Relaxed structures: F-43m BeTe(110) on Fm-3m NaCl(110)

3 cells of BeTe(110) on 3 of NaCl(110), with [1-1-2] along [1-1-2]; the film is strained by −1.7% and −1.7% in the plane and +1.0% along its normal. The learned potential PET-MAD placed the film on the substrate, for up to three pairs of terminations. DFT then relaxed up to 6 Å on each side of the interface, with the rest of the substrate held and the rest of the film rigid, and the same atoms of each slab alone.

The interface (30 Be, 30 Cl, 30 Na and 30 Te atoms), relaxed in r2SCAN+rVV10:
120
Lattice="3.9255 5.5514 0 -7.8509 5.5514 0 0 0 51.84" pbc="T T F"
Cl -5.883 5.551 6.603
Cl -1.958 5.551 6.603
Cl 1.968 5.551 6.603
Na -1.967 2.779 6.803
Na 1.958 2.779 6.803
Na -1.967 8.33 6.803
Na -7.845 5.554 8.521
Na -3.919 5.554 8.521
Na 0.006 5.554 8.521
Cl -3.927 2.776 8.616
Cl -0.001 2.776 8.616
Cl -3.927 8.328 8.616
Cl -5.887 5.551 10.542
Cl -1.962 5.551 10.542
Cl 1.964 5.551 10.542
Na -1.966 2.776 10.589
Na 1.959 2.776 10.589
Na -1.966 8.328 10.589
Na 0 0 12.524
Cl -3.925 2.776 12.524
Cl 0 2.776 12.524
Na -3.926 5.551 12.524
Na 0 5.551 12.524
Cl -3.926 8.327 12.524
Na -1.963 2.776 14.486
Na 1.963 2.776 14.486
Cl -5.888 5.551 14.486
Cl -1.963 5.551 14.486
Cl 1.963 5.551 14.486
Na -1.963 8.327 14.486
Na 0 0 16.449
Cl -3.925 2.776 16.449
Cl 0 2.776 16.449
Na -3.926 5.551 16.449
Na 0 5.551 16.449
Cl -3.926 8.327 16.449
Na -1.963 2.776 18.412
Na 1.963 2.776 18.412
Cl -5.888 5.551 18.412
Cl -1.963 5.551 18.412
Cl 1.963 5.551 18.412
Na -1.963 8.327 18.412
Cl -0.006 2.79 20.295
Na -3.924 5.554 20.344
Na -0.04 0.043 20.449
Na 0.023 5.554 20.392
Cl -3.926 8.348 20.426
Cl -3.924 2.789 20.456
Na -1.93 2.812 22.328
Na 1.956 2.8 22.276
Cl -5.859 5.475 22.341
Cl -1.961 5.683 22.279
Na -2.012 8.361 22.4
Cl 1.898 5.532 22.46
Cl 0.048 2.496 23.927
Na -4.022 5.924 24.178
Na -0.063 5.173 24.439
Na -7.808 5.579 24.686
Cl -3.814 8.44 24.927
Cl -2.411 4.339 25.334
Te -5.46 5.733 26.878
Te -0.316 7.486 26.863
Be -4.726 8.05 26.904
Te 1.184 3.922 26.955
Be -3.504 4.232 27.007
Be 1.472 6.152 27.55
Be -6.644 5.281 28.948
Te -3.413 8.521 28.92
Te -0.74 1.178 29.032
Be -0.114 3.509 28.988
Te -2.159 4.781 28.981
Be -1.477 7.091 28.956
Te 1.177 3.918 31.001
Be -3.412 4.35 30.996
Te -5.378 5.752 30.979
Be 1.829 6.237 31.015
Te -0.168 7.585 30.975
Be -4.701 8.075 30.957
Te -0.799 1.127 32.995
Be -0.128 3.445 32.996
Te -2.108 4.828 32.995
Be -6.67 5.296 32.996
Be -1.436 7.146 32.996
Te -3.416 8.529 32.995
Te 1.164 3.903 35.011
Be -3.399 4.371 35.012
Te -5.379 5.753 35.011
Be 1.835 6.221 35.012
Te -0.145 7.604 35.011
Be -4.707 8.072 35.012
Te -0.799 1.127 37.026
Be -0.128 3.445 37.028
Te -2.108 4.828 37.026
Be -6.67 5.296 37.028
Be -1.436 7.146 37.028
Te -3.416 8.529 37.026
Te 1.164 3.903 39.042
Be -3.399 4.371 39.044
Te -5.379 5.753 39.042
Be 1.835 6.221 39.044
Te -0.145 7.604 39.042
Be -4.707 8.072 39.044
Be -0.141 3.443 41.027
Be -6.683 5.293 41.027
Be -1.449 7.144 41.027
Te -0.811 1.123 41.059
Te -2.119 4.824 41.059
Te -3.428 8.525 41.059
Te 1.161 3.903 43.031
Te -5.381 5.753 43.031
Te -0.147 7.604 43.031
Be -3.388 4.378 43.129
Be 1.846 6.228 43.129
Be -4.697 8.079 43.129
Be -0.524 3.304 44.586
Be -7.067 5.155 44.586
Be -1.833 7.005 44.586
Te -0.919 1.083 45.242
Te -2.228 4.784 45.242
Te -3.536 8.485 45.242

The strained slab of F-43m BeTe(110) alone (30 Be and 30 Te atoms), relaxed in r2SCAN+rVV10:
60
Lattice="3.9255 5.5514 0 -7.8509 5.5514 0 0 0 32" pbc="T T F"
Te 1.036 3.876 6.776
Te -5.503 5.727 6.778
Te -0.274 7.574 6.779
Be -3.803 4.244 7.438
Be 1.434 6.098 7.436
Be -5.11 7.948 7.434
Be -0.124 3.468 8.89
Be -6.667 5.321 8.891
Be -1.435 7.169 8.893
Te -0.808 1.145 8.989
Te -2.118 4.843 8.988
Te -3.426 8.547 8.988
Te 1.145 3.918 10.96
Be -3.418 4.388 10.993
Te -5.398 5.769 10.96
Be 1.818 6.238 10.992
Te -0.162 7.619 10.959
Be -4.726 8.088 10.992
Te -0.807 1.145 12.977
Be -0.135 3.464 12.978
Te -2.115 4.846 12.977
Be -6.678 5.314 12.978
Be -1.444 7.165 12.978
Te -3.424 8.547 12.977
Te 1.156 3.921 14.993
Be -3.407 4.389 14.994
Te -5.387 5.772 14.993
Be 1.827 6.24 14.994
Te -0.153 7.622 14.993
Be -4.715 8.09 14.994
Te -0.807 1.145 17.009
Be -0.135 3.464 17.01
Te -2.115 4.846 17.009
Be -6.678 5.314 17.01
Be -1.444 7.165 17.01
Te -3.424 8.547 17.009
Te 1.156 3.921 19.024
Be -3.407 4.389 19.026
Te -5.387 5.772 19.024
Be 1.827 6.24 19.026
Te -0.153 7.622 19.024
Be -4.715 8.09 19.026
Te -0.818 1.142 21.041
Be -0.148 3.461 21.009
Te -2.127 4.843 21.041
Be -6.691 5.312 21.009
Be -1.457 7.162 21.009
Te -3.435 8.544 21.041
Te 1.154 3.921 23.013
Te -5.389 5.772 23.013
Te -0.155 7.622 23.013
Be -3.396 4.396 23.111
Be 1.838 6.247 23.111
Be -4.705 8.097 23.111
Be -0.532 3.323 24.568
Be -7.075 5.173 24.568
Be -1.841 7.024 24.568
Te -0.927 1.102 25.224
Te -2.235 4.803 25.224
Te -3.544 8.504 25.224
